Relaxed structures: amorphous SiO2/HfO2 with an oxide layer of 50% B and 50% Ga

Each slab has the added oxide between SiO2 below and HfO2 above. Learned potentials melted, quenched and relaxed it. DFT then relaxed only its middle, for up to 12 steps.

A slab (B4Ga4Hf24O108Si24), relaxed in r2SCAN:
164
Lattice="10.5 0 0 0 10.5 0 0 0 29" pbc="T T F"
O 2.17 0.05 5.438
O 9.89 1.242 5.397
O 4.675 0.869 5.463
O 7.197 1.579 5.64
O 4.207 8.718 5.799
O 5.341 3.475 5.918
Si 0.76 0.581 6.09
Si 3.661 10.243 6.067
Si 5.706 1.906 6.183
O 4.379 6.017 6.177
O 2.787 3.875 6.279
Si 8.631 1.666 6.39
Si 4.265 4.461 6.632
Si 4.683 7.5 6.789
O 0.191 9.733 6.797
O 0.354 4.46 6.948
O 1.183 1.843 7.015
O 8.65 3.185 6.979
O 6.298 7.531 7.051
Si 1.56 3.396 7.227
O 8.454 5.859 7.354
O 8.646 0.603 7.632
Si 9.352 4.511 7.583
O 3.704 10.429 7.693
O 5.608 1.663 7.8
Si 7.62 7.162 7.938
O 8.622 8.437 7.935
Si 9.533 9.768 7.939
O 3.813 7.754 8.145
O 4.452 4.374 8.256
Si 4.726 0.668 8.723
O 2.054 3.38 8.772
O 9.582 4.357 9.179
O 2.307 5.892 9.186
O 10.272 10.154 9.327
O 7.06 6.666 9.373
Si 3.455 4.755 9.496
Si 3.205 7.202 9.509
O 3.86 1.559 9.709
O 5.574 10.155 9.656
Si 2.582 2.422 10.074
O 4.445 6.194 10.096
O 9.593 2.067 10.431
Si 10.485 0.727 10.542
O 1.504 1.367 10.565
Si 9.646 3.697 10.643
Si 6.036 6.596 10.62
O 2.658 8.193 10.616
O 3.289 3.755 10.755
O 5.947 8.083 11.182
Si 5.666 9.699 11.249
O 0.508 4.323 11.264
O 8.398 4.119 11.513
O 6.216 5.391 11.601
O 10.258 10.288 11.818
O 4.187 9.781 11.931
O 6.7 10.485 12.129
Si 3.131 8.597 12.159
Si 7.084 4.28 12.444
O 6.33 2.871 12.537
Si 0.876 4.527 12.868
O 3.714 7.297 12.919
O 2.164 5.541 13.019
O 1.917 9.135 13.061
Ga 7.019 1.381 13.28
O 1.234 3.025 13.296
O 8.827 1.213 13.4
Si 9.753 10.436 13.354
O 10.137 5.115 13.672
B 3.014 6.359 13.671
O 7.385 4.936 13.852
O 9.42 9.079 14.119
O 0.619 0.508 14.232
Si 1.794 9.874 14.496
Ga 0.404 2.405 14.755
O 3.194 6.384 15.038
O 6.718 1.313 15.133
Hf 8.819 5.019 15.205
O 3.143 10.392 15.171
O 9.213 3.001 15.276
O 7.918 7.072 15.511
O 5.878 8.79 15.489
O 1.262 8.855 15.682
Hf 9.808 8.031 15.867
O 1.521 2.706 16.12
O 10.248 6.213 16.087
O 5.337 6.286 16.124
B 3.996 6.738 16.068
Ga 5.967 10.49 16.135
Si 6.527 7.516 16.179
O 7.395 4.305 16.716
Hf 7.966 2.17 16.755
Hf 2.857 9.567 17.043
O 3.581 7.503 17.145
O 9.712 1.134 17.176
O 7.417 0.002 17.384
O 4.693 10.27 17.499
O 6.012 1.98 17.651
O 1.504 0.346 17.798
O 6.768 7.407 17.816
O 9.433 8.515 17.757
Hf 0.868 2.423 17.871
O 9.623 3.527 17.882
Hf 6.203 5.31 18.075
O 4.563 3.81 18.28
B 5.589 2.808 18.706
O 1.624 4.224 18.845
Hf 9.247 0.134 18.886
Hf 6.135 0.218 19.052
O 2.689 9.103 19.07
O 6.649 3.697 19.177
O 8.004 1.693 19.25
O 2.586 1.993 19.328
B 1.186 5.451 19.322
O 7.892 5.72 19.25
Hf 8.532 7.631 19.296
O 2.143 6.389 19.43
Hf 3.816 7.471 19.424
Hf 8.61 3.786 19.48
Ga 3.279 3.653 19.566
O 7.716 9.378 19.666
Hf 1.863 0.234 19.805
O 0.062 1.629 19.805
O 10.4 5.567 19.825
O 5.052 5.913 19.761
O 5.198 1.946 19.852
O 5.11 9.074 19.916
O 0.043 9.362 19.935
O 3.74 0.36 21.514
O 8.99 0.357 21.507
O 9 3.847 21.509
O 3.749 3.853 21.513
O 3.742 7.362 21.517
O 8.994 7.357 21.51
O 1.018 0.358 21.708
O 6.268 0.356 21.709
O 1.027 3.854 21.701
O 6.277 3.855 21.701
O 1.02 7.356 21.708
O 6.269 7.357 21.711
Hf 5.155 2.107 21.996
Hf 10.405 2.106 21.993
Hf 5.16 5.604 21.997
Hf 10.411 5.602 21.992
Hf 5.153 9.108 22.002
Hf 10.405 9.107 21.994
Hf 2.489 0.358 23.098
Hf 7.741 0.355 23.094
Hf 2.493 3.854 23.095
Hf 7.744 3.852 23.092
Hf 2.491 7.357 23.099
Hf 7.743 7.354 23.094
O 1.341 2.11 23.523
O 3.784 2.107 23.47
O 6.593 2.108 23.522
O 9.034 2.101 23.467
O 1.347 5.604 23.521
O 3.787 5.605 23.466
O 6.599 5.603 23.522
O 9.038 5.601 23.46
O 1.341 9.107 23.521
O 3.782 9.112 23.474
O 6.594 9.106 23.524
O 9.034 9.107 23.465

A slab (B4Ga4Hf24O108Si24), relaxed in r2SCAN:
164
Lattice="10.5 0 0 0 10.5 0 0 0 29" pbc="T T F"
O 2.688 8.373 5.487
O 5.634 8.903 5.527
O 8.114 7.74 5.584
O 8.917 5.226 5.819
O 0.233 7.231 5.808
O 9.83 2.774 6.032
O 7.098 3.295 6.236
O 2.514 5.866 6.157
Si 9.237 6.753 6.247
Si 4.132 8.754 6.189
O 1.936 1.716 6.307
Si 1.753 7.309 6.334
Si 7.04 8.724 6.331
O 4.581 2.198 6.497
Si 8.638 3.799 6.532
O 4.945 4.82 6.478
O 7.721 10.191 6.55
O 3.812 10.216 6.797
O 10.269 0.332 6.903
Si 0.407 1.832 6.859
Si 5.612 3.394 6.901
Si 3.354 1.25 7.008
Si 3.883 5.871 7.052
O 4.424 7.41 7.077
Si 8.854 0.055 7.663
O 9.16 6.843 7.87
O 6.888 8.104 7.853
O 1.863 7.658 7.954
O 8.757 3.938 8.159
O 0.353 2.418 8.397
O 8.46 1.379 8.513
O 5.71 3.415 8.505
O 3.043 1.366 8.577
O 3.432 5.638 8.607
Si 8.254 7.881 8.724
O 9.001 9.326 8.707
Si 9.342 2.672 8.991
Si 2.546 6.866 9.232
O 4.325 10.224 9.958
Si 3.473 1.072 10.072
Si 5.275 3.493 10.114
O 3.481 7.849 10.091
O 8.241 7.479 10.298
O 1.845 5.95 10.411
O 4.549 2.139 10.578
O 9.313 2.893 10.55
O 4.248 4.611 10.744
O 6.027 8.423 10.75
O 6.713 3.53 10.847
Si 4.502 8.872 10.754
O 2.134 1.034 10.985
Si 2.748 4.94 11.386
Si 8.14 3.372 11.552
O 1.88 3.576 11.637
Si 7.355 8.018 11.561
O 8.587 4.812 12.115
Si 1.752 2.058 12.207
O 4.204 9.182 12.313
O 7.949 9.197 12.523
O 7.037 6.841 12.614
O 0.279 1.7 12.844
O 8.172 2.313 12.769
O 2.972 5.695 12.791
O 2.869 1.763 13.325
Si 7.703 5.524 13.253
O 1.883 8.937 13.483
Si 9.398 1.817 13.709
O 6.458 4.561 13.665
Si 3.481 8.991 13.681
Si 8.125 9.456 14.152
O 8.827 0.427 14.324
O 8.622 5.769 14.528
Ga 2.817 6.117 14.494
O 3.989 7.683 14.567
O 1.153 7.047 14.71
B 1.352 8.438 14.667
O 4.482 4.128 14.845
B 5.736 4.706 14.794
O 9.182 8.429 14.822
O 3.865 10.14 14.828
Ga 2.686 1.07 14.935
O 9.645 2.924 14.881
O 6.693 9.269 14.953
Hf 9.781 6.773 15.676
O 1.297 9.195 15.751
O 6.142 5.436 15.869
O 1.801 2.111 15.989
B 10.127 3.502 16.012
B 3.914 4.243 16.108
O 0.136 4.797 16.07
Hf 5.087 8.847 16.093
O 2.912 5.232 16.154
O 4.422 3.523 17.134
O 10.04 2.882 17.246
O 3.516 8.049 17.343
O 8.597 6.776 17.37
O 5.403 10.454 17.381
O 0.711 7.05 17.487
O 6.093 7.68 17.506
Ga 1.306 5.265 17.592
O 0.227 0.096 17.656
O 2.747 0.211 17.669
O 7.514 3.636 17.675
Hf 6.87 5.622 17.704
O 7.867 0.105 17.822
Hf 1.548 8.987 17.799
Hf 1.376 1.785 17.931
Hf 6.701 1.802 17.951
O 2.041 3.716 18.163
Ga 6.758 9.174 18.443
O 5.242 5.48 18.876
O 10.483 5.162 19.044
Hf 9.227 3.557 19.095
Hf 3.804 3.809 19.095
Hf 4.192 7.289 19.121
Hf 9.436 0.071 19.165
Hf 4.067 0.186 19.154
O 5.212 1.972 19.163
Hf 9.586 7.007 19.164
O 0.068 8.787 19.292
O 10.429 1.907 19.482
O 2.84 5.657 19.533
O 2.76 1.868 19.613
O 7.895 1.901 19.581
O 8 5.463 19.561
O 8.103 8.75 19.606
O 2.734 8.903 19.603
O 5.295 9.027 19.592
O 3.906 0.165 21.256
O 9.156 0.167 21.255
O 3.901 3.675 21.254
O 9.153 3.667 21.256
O 3.908 7.167 21.254
O 9.156 7.17 21.253
O 6.63 0.167 21.447
O 6.627 3.668 21.45
O 1.383 7.17 21.445
O 1.38 0.169 21.451
O 1.377 3.668 21.451
O 6.632 7.169 21.453
Hf 2.493 1.919 21.74
Hf 7.744 1.919 21.74
Hf 2.495 5.419 21.738
Hf 7.743 5.418 21.739
Hf 2.499 8.919 21.739
Hf 7.748 8.918 21.741
Hf 5.164 0.166 22.838
Hf 10.411 0.166 22.839
Hf 5.156 3.668 22.837
Hf 10.407 3.667 22.84
Hf 5.161 7.168 22.839
Hf 10.414 7.168 22.835
O 3.867 1.924 23.209
O 9.116 1.919 23.212
O 3.864 5.421 23.214
O 9.117 5.421 23.21
O 3.872 8.918 23.214
O 9.122 8.92 23.213
O 1.056 1.917 23.267
O 6.307 1.917 23.263
O 1.057 5.419 23.261
O 6.306 5.417 23.264
O 1.063 8.917 23.262
O 6.313 8.92 23.265

A slab (B4Ga4Hf24O108Si24), relaxed in r2SCAN:
164
Lattice="10.5 0 0 0 10.5 0 0 0 29" pbc="T T F"
O 8.064 9.692 5.35
O 6.904 7.275 5.591
O 8.141 2.042 5.791
O 1.685 6.778 5.861
O 9.667 7.594 5.865
O 1.143 9.414 5.855
O 4.306 6.373 5.987
Si 8.178 8.204 6.055
O 1.596 1.596 6.168
O 2.412 4.269 6.229
Si 8.206 0.493 6.345
Si 0.683 7.931 6.389
O 10.346 3.455 6.543
Si 2.838 5.842 6.514
Si 5.647 7.048 6.643
Si 0.858 0.258 6.737
Si 1.409 3.101 6.802
O 9.749 0.4 6.859
Si 8.802 3.103 6.868
O 8.108 4.556 7.043
O 6.993 0.261 7.439
O 5.395 8.51 7.373
O 7.948 8.412 7.676
O 6.148 6.028 7.791
O 0.767 7.976 8.019
O 2.857 6.079 8.108
Si 6.639 9.309 8.108
O 8.52 2.298 8.264
O 1.36 10.481 8.259
O 1.627 2.932 8.389
Si 7.375 5.182 8.36
Si 0.899 9.18 9.11
O 6.852 3.969 9.294
O 8.284 6.058 9.408
Si 7.651 2.598 9.597
Si 3.276 5.715 9.633
O 6.406 9.389 9.69
O 9.906 9.449 9.671
Si 1.927 3.141 9.947
O 3.176 4.141 9.933
O 6.643 1.441 10.039
O 4.789 6.06 10.109
O 1.905 9.049 10.362
O 0.615 3.749 10.677
O 2.269 6.415 10.696
Si 6.688 0.025 10.83
O 2.424 1.862 10.796
O 8.677 2.793 10.805
Si 8.3 6.332 11.022
Si 9.388 9.276 11.185
O 9.006 7.727 11.403
O 8.171 10.278 11.455
Si 9.766 3.696 11.555
Si 5.285 5.907 11.657
O 6.814 6.4 11.671
O 9.161 5.175 11.773
Si 1.676 9.338 11.953
O 5.652 10.468 12.019
O 0.109 9.721 12.158
O 5.184 4.416 12.296
Si 2.557 6.597 12.29
Si 2.804 1.585 12.354
O 4.168 6.715 12.527
O 2.66 10.48 12.5
O 1.945 7.995 12.79
O 4.219 2.18 12.879
O 9.915 2.911 12.972
O 1.781 5.373 13.047
O 1.659 2.239 13.307
B 0.322 2.059 13.512
Ga 5.528 0.895 13.558
Si 5.077 3.741 13.767
O 6.271 2.594 14.162
O 10.398 1.012 14.314
B 1.732 5.282 14.425
O 6.236 4.834 14.637
O 7.124 0.013 14.685
O 6.325 7.735 14.723
O 4.462 0.073 14.765
O 3.904 3.757 14.893
Ga 8.673 0.823 14.989
O 1.036 4.285 15.08
O 2.515 6.131 15.141
Si 7.119 3.59 15.379
O 0.852 8.76 15.437
O 8.392 2.517 15.588
Hf 5.651 9.337 15.587
O 8.364 4.783 15.789
Hf 7.344 6.535 15.825
Ga 0.96 -0.001 15.86
O 2.167 1.283 16.026
Hf 2.393 3.156 16.045
Ga 2.174 7.655 15.973
O 3.922 8.228 16.42
O 8.822 7.583 16.493
O 9.576 0.205 16.557
O 6.324 3.476 16.838
Hf 9.399 3.634 17.219
O 1.112 6.94 17.512
O 6.348 9.176 17.534
O 0.812 3.179 17.562
O 6.273 6.297 17.604
O 1.16 9.765 17.75
B 9.2 0.7 17.82
Hf 10.116 8.349 17.81
O 3.403 3.325 17.91
Hf 5.076 4.458 18.005
O 8.888 1.954 18.126
Hf 4.659 7.874 18.249
O 3.714 5.994 18.293
O 4.108 9.971 18.463
O 8.797 4.91 18.605
O 9.053 10.176 18.719
B 4.545 0.532 19.215
O 8.511 7.826 19.153
Hf 1.905 2.74 19.309
Hf 1.934 6.445 19.296
Hf 7.247 9.533 19.314
Hf 7.5 6.125 19.389
Hf 2.185 9.911 19.395
O 3.452 1.259 19.637
O 3.177 8.052 19.592
O 5.837 0.663 19.655
O 5.946 4.67 19.735
O 0.897 1.08 19.802
O 1.2 4.583 19.809
O 6.035 7.93 19.838
O 0.667 8.087 19.774
O 1.977 2.791 21.464
O 7.233 2.787 21.472
O 1.982 6.286 21.463
O 7.233 6.281 21.468
O 1.977 9.784 21.463
O 7.227 9.79 21.47
O 4.703 2.787 21.657
O 9.953 2.791 21.668
O 4.705 6.287 21.665
O 9.954 6.29 21.66
O 4.701 9.789 21.665
O 9.947 9.787 21.655
Hf 0.563 1.037 21.944
Hf 0.568 4.541 21.949
Hf 0.567 8.04 21.945
Hf 5.818 1.039 21.955
Hf 5.82 4.536 21.951
Hf 5.816 8.038 21.951
Hf 3.23 2.786 23.047
Hf 3.227 9.787 23.05
Hf 8.481 2.788 23.058
Hf 3.229 6.286 23.051
Hf 8.483 6.287 23.053
Hf 8.481 9.786 23.052
O 1.931 1.037 23.416
O 7.184 1.041 23.431
O 1.932 4.542 23.426
O 7.184 4.537 23.43
O 1.934 8.039 23.42
O 7.186 8.037 23.422
O 4.372 1.041 23.476
O 9.626 1.033 23.471
O 4.374 4.533 23.471
O 9.627 4.542 23.476
O 4.375 8.036 23.476
O 9.628 8.039 23.473

A slab (B4Ga4Hf24O108Si24), relaxed in r2SCAN:
164
Lattice="10.5 0 0 0 10.5 0 0 0 29" pbc="T T F"
O 3.106 8.949 5.357
O 0.48 10.253 5.386
O 5.95 8.423 5.509
O 4.925 0.256 5.838
O 8.492 9.428 5.945
Si 4.584 9.181 6.035
O 8.967 1.576 6.087
Si 1.683 9.349 6.08
O 7.892 6.78 6.184
Si 9.61 0.079 6.265
Si 7.364 8.308 6.353
O 0.907 7.991 6.474
O 6.48 2.259 6.601
O 8.209 4.13 6.777
O 10.202 5.732 6.896
Si 5.309 1.259 7.042
Si 8.014 2.541 7.009
Si 8.597 5.654 7.127
O 3.987 2.076 7.411
O 2.145 10.183 7.392
Si 0.682 6.831 7.552
O 4.511 8.769 7.629
O 10.131 0.107 7.822
O 2.105 6.207 7.924
O 7.072 8.589 7.936
O 5.833 0.377 8.305
Si 1.116 0.447 8.386
O 1.533 2.036 8.371
O 8.243 2.182 8.581
Si 3.064 2.583 8.609
Si 5.747 9.278 8.575
O 3.358 4.165 8.676
O 8.265 6.064 8.677
O 0.012 7.313 8.957
Si 2.675 5.5 9.244
Si 9.108 6.997 9.693
O 3.904 6.383 9.793
O 1.311 10.352 9.846
O 9.728 3.855 9.897
O 3.637 2.038 10.007
O 5.254 8.729 10.043
Si 8.928 2.455 10.098
O 8.323 8.3 10.2
O 1.508 5.169 10.315
Si 4.116 7.701 10.68
O 2.641 8.371 10.812
Si 0.02 4.868 10.882
O 10.043 1.569 10.958
O 9.56 6.158 10.992
O 7.691 2.46 11.163
Si 1.982 9.779 11.167
Si 4.087 1.508 11.42
O 5.594 1.065 11.537
O 3.167 0.218 11.73
Si 8.031 8.77 11.718
O 7.801 10.359 11.756
Si 7.082 1.275 12.109
O 4.465 7.179 12.162
O 6.854 7.907 12.333
O 0.872 9.849 12.335
O 0.167 4.335 12.382
O 9.336 8.375 12.561
Ga 10.465 1.527 12.741
O 3.793 2.562 12.65
Si 5.596 7.536 13.249
Si 10.301 9.252 13.444
O 7.174 1.581 13.693
O 1.597 1.624 13.776
Si 3.214 1.788 13.93
O 9.57 2.754 13.878
Si 9.993 4.346 13.871
O 9.731 0.204 13.968
O 5.144 8.897 14.03
O 2.781 9.012 14.23
B 3.989 9.592 14.181
O 4.137 0.473 14.261
O 8.675 5.207 14.252
O 5.936 6.388 14.307
O 0.545 8.305 14.532
O 0.665 4.937 14.821
O 8.232 8.116 14.961
B 1.752 8.912 15.205
Hf 8.41 1.465 15.259
O 3.229 2.321 15.501
Hf 7.541 6.266 15.479
Ga 1.478 1.478 15.81
B 7.501 8.906 15.788
O 1.305 10.149 15.906
O 7.681 10.24 15.905
Hf 0.616 6.499 16.017
O 0.033 2.395 16.187
O 2.028 7.987 16.28
O 6.564 8.117 16.515
Ga 4.12 1.006 16.639
O 8.086 2.878 16.672
O 3.784 9.73 16.781
O 9.298 6.545 16.866
O 6.895 4.979 17.061
O 5.686 1.273 17.372
Hf 4.707 8.088 17.373
O 1.502 5.707 17.515
B 7.693 3.885 17.627
O 4.421 6.112 17.568
O 2.401 1.167 17.663
Hf 1.752 9.552 17.919
O 9.431 0.801 17.988
Hf 9.988 2.688 18.043
O 8.955 4.41 18.306
O 0.059 8.521 18.336
Hf 5.504 4.85 18.723
O 6.904 3.294 18.763
O 2.875 8.159 18.76
Hf 9.323 6.446 18.904
O 5.457 8.64 19.024
O 1.051 3.118 19.124
O 4.294 3.191 19.056
Hf 2.416 6.321 19.174
Hf 5.974 1.501 19.279
O 8.302 8.215 19.37
Hf 9.428 9.947 19.369
Hf 2.683 2.086 19.479
O 7.273 5.923 19.681
O 0.87 0.116 19.772
O 7.57 0.379 19.892
O 4.177 0.664 19.879
O 0.537 5.979 19.892
Ga 6.635 7.722 19.926
O 4.153 5.679 19.984
O 2.41 1.78 21.523
O 5.911 1.779 21.527
O 9.411 1.78 21.527
O 2.412 7.031 21.532
O 5.911 7.027 21.53
O 9.415 7.031 21.529
O 2.414 4.504 21.722
O 5.913 4.501 21.724
O 9.414 4.504 21.727
O 2.414 9.752 21.725
O 5.914 9.751 21.721
O 9.413 9.752 21.723
Hf 0.662 0.367 22.008
Hf 4.165 0.365 22.007
Hf 7.665 0.367 22.01
Hf 0.664 5.619 22.014
Hf 4.164 5.618 22.012
Hf 7.664 5.616 22.012
Hf 2.413 3.029 23.109
Hf 5.913 3.029 23.113
Hf 9.413 3.029 23.113
Hf 2.412 8.281 23.117
Hf 5.913 8.28 23.113
Hf 9.413 8.28 23.114
O 0.663 1.734 23.48
O 4.163 1.733 23.478
O 7.664 1.733 23.484
O 0.666 4.174 23.537
O 4.163 4.175 23.537
O 7.662 4.174 23.539
O 0.662 6.985 23.488
O 4.165 6.984 23.485
O 7.664 6.984 23.483
O 0.662 9.428 23.537
O 4.164 9.426 23.538
O 7.662 9.425 23.538

A slab (B4Ga4Hf24O108Si24), relaxed in r2SCAN:
164
Lattice="10.5 0 0 0 10.5 0 0 0 29" pbc="T T F"
O 5.563 3.87 5.429
O 8.309 4.967 5.443
O 2.836 3.386 5.663
O 0.028 6.51 5.702
O 0.514 9.245 5.818
O 0.252 3.848 5.926
O 1.137 1.319 6.12
Si 7.028 4.199 6.13
Si 9.777 5.136 6.165
O 6.629 0.207 6.323
O 9.182 0.542 6.342
O 7.637 2.713 6.339
Si 4.324 3.213 6.305
O 4.456 1.588 6.434
Si 1.472 2.885 6.399
Si 0.607 7.782 6.532
O 4.326 9.26 6.482
Si 0.201 0.11 6.653
Si 7.81 1.194 6.838
Si 5.103 0.162 6.875
O 2.194 7.564 6.851
O 6.644 5.121 7.426
Si 3.623 8.075 7.421
O 4.559 6.758 7.635
O 4.365 4.037 7.727
O 9.522 5.233 7.752
O 10.154 7.907 7.856
O 1.792 2.909 7.991
Si 5.218 5.362 8.194
O 0.399 10.289 8.275
O 7.838 1.337 8.44
O 5.194 0.178 8.483
O 3.38 8.829 8.847
Si 10.381 8.952 9.088
Si 9.467 4.785 9.267
O 8.368 3.645 9.385
Si 1.707 3.319 9.567
Si 4.705 9.543 9.567
O 0.471 4.399 9.731
O 8.883 9.222 9.723
Si 7.912 2.167 9.816
O 5.281 5.423 9.787
O 6.145 8.757 9.84
O 3.066 4.024 10.133
O 0.933 8.39 10.136
O 8.88 5.935 10.244
O 6.401 2.264 10.429
O 1.352 2.102 10.557
Si 7.551 9.033 10.632
O 8.987 1.658 10.891
Si 4.249 4.822 10.882
O 4.085 9.856 11.02
O 7.884 7.813 11.646
Ga 10.445 2.37 11.655
O 3.598 6.048 11.699
Si 8.685 6.451 11.735
O 7.309 10.262 11.653
Si 5.656 2.481 11.85
Ga 0.939 8.01 11.838
O 5.165 4.014 11.946
O 4.274 1.661 12.02
O 10.309 6.522 12.281
Si 4.042 0.118 12.449
O 10.337 3.934 12.514
O 10.234 9.203 12.579
B 10.438 10.408 12.818
O 6.667 1.92 13.008
O 7.98 5.667 12.951
O 2.25 7.813 13.005
Si 6.844 0.285 13.116
Si 3.001 6.398 13.143
O 0.045 1.112 13.162
Si 0.288 5.208 13.306
O 2.669 10.398 13.265
O 5.345 10.166 13.36
O 1.872 5.305 13.578
O 4.187 6.512 14.244
O 7.906 10.432 14.282
O 9.946 5.569 14.649
Si 8.304 5.721 14.56
O 9.343 2.647 14.791
Ga 2.349 9.786 14.946
B 8.149 3.103 15.231
O 7.63 4.374 15.15
B 4.163 7.357 15.303
O 7.822 7.037 15.352
Hf 9.299 0.742 15.467
O 0.513 9.886 15.522
O 2.989 8.076 15.646
O 3.76 2.395 15.686
O 3.83 10.443 15.898
O 7.456 2.204 16.021
B 4.272 1.22 16.116
O 5.173 7.525 16.198
Hf 7.333 8.131 16.955
O 8.716 9.786 17.061
O 5.126 1.412 17.21
O 9.708 1.568 17.294
O 1.876 1.959 17.518
O 2.022 4.437 17.537
Hf 3.898 8.693 17.529
Hf 0.211 8.816 17.453
Hf 3.675 3.081 17.62
Ga 7.174 3.193 17.57
O 5.551 4.142 17.603
O 8.88 4.174 17.677
O 5.786 9.411 17.666
O 2.068 9.7 17.651
O 9.195 7.389 17.788
Hf 0.295 3.178 17.978
O 1.253 7.249 18.019
O 6.931 6.825 18.412
O 3.91 6.936 18.608
O 7.26 1.846 18.842
Hf 8.814 5.745 18.938
Hf 5.622 0.486 18.98
Hf 8.945 0.629 18.993
Hf 2.065 0.68 19.036
Hf 5.463 5.596 19.022
Hf 2.118 5.824 18.964
O 3.779 1.816 19.229
O 0.09 9.783 19.281
O 0.217 4.832 19.417
O 3.841 9.775 19.422
O 0.233 1.951 19.52
O 3.74 4.515 19.493
O 7.229 4.618 19.582
O 7.366 9.902 19.552
O 1.998 0.497 21.123
O 5.503 0.495 21.123
O 9.001 0.499 21.124
O 2.007 5.747 21.137
O 5.506 5.747 21.137
O 9.009 5.752 21.143
O 2.002 3.221 21.328
O 5.505 3.22 21.325
O 9.004 3.224 21.332
O 2.007 8.468 21.32
O 5.505 8.466 21.321
O 9.006 8.47 21.329
Hf 0.255 4.338 21.624
Hf 3.754 4.336 21.617
Hf 7.254 4.338 21.622
Hf 0.256 9.586 21.605
Hf 3.755 9.584 21.603
Hf 7.254 9.583 21.607
Hf 2.001 1.746 22.711
Hf 5.503 1.746 22.71
Hf 9.002 1.746 22.713
Hf 2.008 7.001 22.718
Hf 5.505 6.999 22.72
Hf 9.008 7.003 22.725
O 0.25 0.451 23.08
O 3.753 0.453 23.075
O 7.251 0.451 23.08
O 0.252 2.892 23.146
O 3.752 2.893 23.141
O 7.251 2.893 23.144
O 0.263 5.705 23.1
O 3.758 5.704 23.092
O 7.256 5.704 23.097
O 0.26 8.149 23.139
O 3.756 8.149 23.139
O 7.254 8.147 23.141

A slab (B4Ga4Hf24O108Si24), relaxed in r2SCAN:
164
Lattice="10.5 0 0 0 10.5 0 0 0 29" pbc="T T F"
O 8.124 0.929 5.441
O 9.106 3.44 5.642
O 7.974 6.078 5.585
O 0.269 1.223 5.713
O 7.489 8.835 5.658
O 5.513 0.102 5.754
Si 9.298 1.867 6.079
Si 7.098 10.354 6.103
O 2.879 0.58 6.253
O 4.642 2.486 6.346
Si 7.268 7.373 6.339
Si 8.251 4.642 6.364
O 5.643 7.14 6.378
O 1.047 9.253 6.518
Si 1.318 0.357 6.634
Si 4.408 0.924 6.638
O 6.774 4.021 6.563
O 4.247 4.987 6.6
O 2.831 7.26 6.697
Si 5.257 3.793 7.032
Si 4.265 6.544 7.021
Si 1.547 7.996 7.424
O 7.22 0.104 7.715
O 9.171 1.807 7.699
O 0.276 7.023 7.707
O 9.016 5.047 7.753
O 8.074 7.434 7.772
O 4.71 0.629 8.228
O 1.049 0.831 8.171
Si 9.333 6.546 8.327
O 5.75 8.758 8.531
O 5.366 3.629 8.645
O 4.401 6.579 8.643
O 2.059 8.61 8.832
Si 6.03 10.327 8.768
Si 10.263 1.562 8.852
O 2.837 3.448 9.205
O 0.263 3.056 9.319
Si 5.191 7.619 9.537
O 1.705 5.637 9.725
Si 4.309 3.569 9.877
Si 1.45 4.017 9.885
O 9.332 6.586 9.913
O 9.72 0.634 10.047
O 6.421 0.051 10.275
Si 2.677 9.042 10.292
O 3.547 10.394 10.378
O 6.354 7.082 10.469
O 3.862 7.874 10.591
O 4.488 4.884 10.765
O 4.417 2.299 10.889
Ga 3.106 6.012 10.91
O 9.507 8.794 11.286
Si 9.481 7.169 11.404
O 1.246 3.934 11.512
Si 9.489 10.408 11.475
Si 3.962 0.94 11.587
O 1.782 9.07 11.644
Si 6.596 10.365 11.881
Si 6.682 7.276 12.044
O 8.086 0.419 12.09
O 0.192 6.443 12.124
O 8.177 6.775 12.289
O 6.529 8.835 12.379
O 0.121 0.351 12.532
O 5.256 0.518 12.486
O 2.702 0.871 12.618
Si 1.138 5.19 12.583
O 2.607 5.88 12.656
O 5.687 6.395 12.92
Si 1.568 10.206 12.863
O 7.191 2.704 13.89
O 0.551 4.53 13.9
B 5.043 6.095 14.06
O 1.59 9.664 14.377
B 8.107 1.922 14.528
O 5.045 4.772 14.478
O 7.847 0.581 14.71
O 4.584 7.071 14.892
Ga 6.835 4.084 14.974
O 9.229 2.457 15.125
O 8.306 5.147 15.23
O 9.428 8.504 15.455
Hf 10.235 4.095 15.592
O 2.162 6.721 15.764
Ga 0.614 9.251 15.845
Hf 3.871 3.767 16.009
O 1.825 3.747 16.149
O 10.406 6.099 16.242
Si 3.682 6.891 16.225
Hf 8.376 10.063 16.239
O 5.851 3.346 16.393
Hf 8.52 6.834 16.455
O 7.11 8.417 16.61
B 1.127 6.666 16.788
O 10.275 0.083 17.009
O 4.04 5.461 17.041
O 0.974 8.101 17.234
O 4.064 7.874 17.422
O 7.163 5.627 17.497
O 7.141 0.221 17.643
O 4.204 0.065 17.686
O 3.681 2.934 17.755
O 10.24 3.615 17.78
O 1.444 5.992 18.025
Hf 5.639 9.184 17.991
O 7.921 2.985 18.128
Ga 6.284 3.813 18.148
Hf 1.733 3.779 18.241
O 9.09 7.274 18.468
B 9.144 3.433 18.78
Hf 0.276 0.639 19.043
Hf 4.014 1.316 19.116
O 1.9 1.903 19.109
O 5.76 2.281 19.234
Hf 3.998 6.279 19.205
O 5.82 7.52 19.25
Hf 7.535 1.22 19.316
Hf 7.524 6.326 19.301
Hf 0.826 7.723 19.279
O 9.44 2.178 19.544
O 1.547 9.672 19.474
O 8.931 4.624 19.62
O 5.725 4.929 19.578
O 2.685 4.663 19.707
O 9.142 10.094 19.673
O 5.764 10.224 19.723
O 2.595 7.438 19.863
O 0.482 0.729 21.309
O 3.982 0.736 21.305
O 7.482 0.736 21.308
O 0.486 5.979 21.313
O 3.983 5.987 21.31
O 7.482 5.988 21.313
O 0.484 3.453 21.503
O 3.983 3.461 21.506
O 7.486 3.462 21.501
O 0.483 8.703 21.494
O 3.984 8.71 21.508
O 7.482 8.71 21.506
Hf 2.233 4.574 21.795
Hf 5.734 4.579 21.791
Hf 9.237 4.576 21.794
Hf 2.232 9.823 21.787
Hf 5.732 9.826 21.793
Hf 9.234 9.825 21.788
Hf 0.482 1.985 22.894
Hf 3.982 1.988 22.891
Hf 7.483 1.992 22.89
Hf 0.483 7.24 22.892
Hf 3.982 7.238 22.897
Hf 7.482 7.242 22.897
O 2.232 0.693 23.259
O 5.73 0.698 23.262
O 9.232 0.695 23.261
O 2.231 3.135 23.323
O 5.735 3.138 23.316
O 9.233 3.137 23.32
O 2.236 5.946 23.267
O 5.731 5.947 23.265
O 9.233 5.947 23.266
O 2.228 8.388 23.318
O 5.733 8.389 23.325
O 9.237 8.39 23.317
